Relaxed crystal structures

CuNi4O5 (C2/m), relaxed in r2SCAN:
{"group": "C2/m", "cell": {"a": 5.2, "b": 2.893, "c": 12.437, "beta": 101.46}, "sites": [["Cu", "2a", 0, 0, 0], ["Ni", "4i", 0.8637, 0, 0.2039], ["Ni", "4i", 0.6213, 0, 0.4015], ["O", "4i", 0.5006, 0, 0.1096], ["O", "4i", 0.242, 0, 0.303], ["O", "2c", 0, 0, 0.5]]}

CuNi4O5 (C2), relaxed in r2SCAN:
{"group": "C2", "cell": {"a": 5.047, "b": 2.981, "c": 24.514, "beta": 96.48}, "sites": [["Cu", "4c", 0.2992, 0.159, 0.053], ["Ni", "4c", 0.9687, 0.3329, 0.1554], ["Ni", "4c", 0.6921, 0.3319, 0.254], ["Ni", "4c", 0.4153, 0.3318, 0.3524], ["Ni", "4c", 0.1384, 0.3318, 0.4508], ["O", "2a", 0, -0.0408, 0], ["O", "4c", 0.6022, 0.3512, 0.1081], ["O", "4c", 0.3308, 0.3311, 0.2048], ["O", "4c", 0.0537, 0.3317, 0.3032], ["O", "4c", 0.7769, 0.3318, 0.4016], ["O", "2b", 0, 0.8318, 0.5]]}

CuNi4O5 (C2/m), relaxed in r2SCAN:
{"group": "C2/m", "cell": {"a": 5.197, "b": 2.898, "c": 24.858, "beta": 102.43}, "sites": [["Cu", "4i", 0.4553, 0, 0.0523], ["Ni", "4i", 0.3236, 0, 0.1544], ["Ni", "4i", 0.0881, 0, 0.2533], ["Ni", "4i", 0.8528, 0, 0.352], ["Ni", "4i", 0.6176, 0, 0.4507], ["O", "2a", 0, 0, 0], ["O", "4i", 0.9563, 0, 0.1071], ["O", "4i", 0.7051, 0, 0.2039], ["O", "4i", 0.4704, 0, 0.3026], ["O", "4i", 0.2352, 0, 0.4013], ["O", "2c", 0, 0, 0.5]]}

CuMgNi3O5 (C2/m), relaxed in r2SCAN:
{"group": "C2/m", "cell": {"a": 5.231, "b": 2.907, "c": 24.798, "beta": 102.56}, "sites": [["Cu", "4i", 0.4575, 0, 0.0525], ["Mg", "4i", 0.3181, 0, 0.1546], ["Ni", "4i", 0.0874, 0, 0.2535], ["Ni", "4i", 0.8526, 0, 0.3522], ["Ni", "4i", 0.6175, 0, 0.4507], ["O", "2a", 0, 0, 0], ["O", "4i", 0.9458, 0, 0.1064], ["O", "4i", 0.7035, 0, 0.2038], ["O", "4i", 0.4703, 0, 0.303], ["O", "4i", 0.2351, 0, 0.4015], ["O", "2c", 0, 0, 0.5]]}

CuMgNi3O5 (C2), relaxed in r2SCAN:
{"group": "C2", "cell": {"a": 5.069, "b": 2.996, "c": 24.41, "beta": 96.21}, "sites": [["Cu", "4c", 0.3047, 0.159, 0.053], ["Mg", "4c", 0.9808, 0.3044, 0.1553], ["Ni", "4c", 0.6993, 0.3053, 0.254], ["Ni", "4c", 0.4196, 0.3053, 0.3525], ["Ni", "4c", 0.1399, 0.3053, 0.4508], ["O", "2a", 0, -0.0234, 0], ["O", "4c", 0.6175, 0.3184, 0.1071], ["O", "4c", 0.3395, 0.3051, 0.2044], ["O", "4c", 0.0595, 0.3053, 0.3034], ["O", "4c", 0.7798, 0.3053, 0.4017], ["O", "2b", 0, 0.8053, 0.5]]}
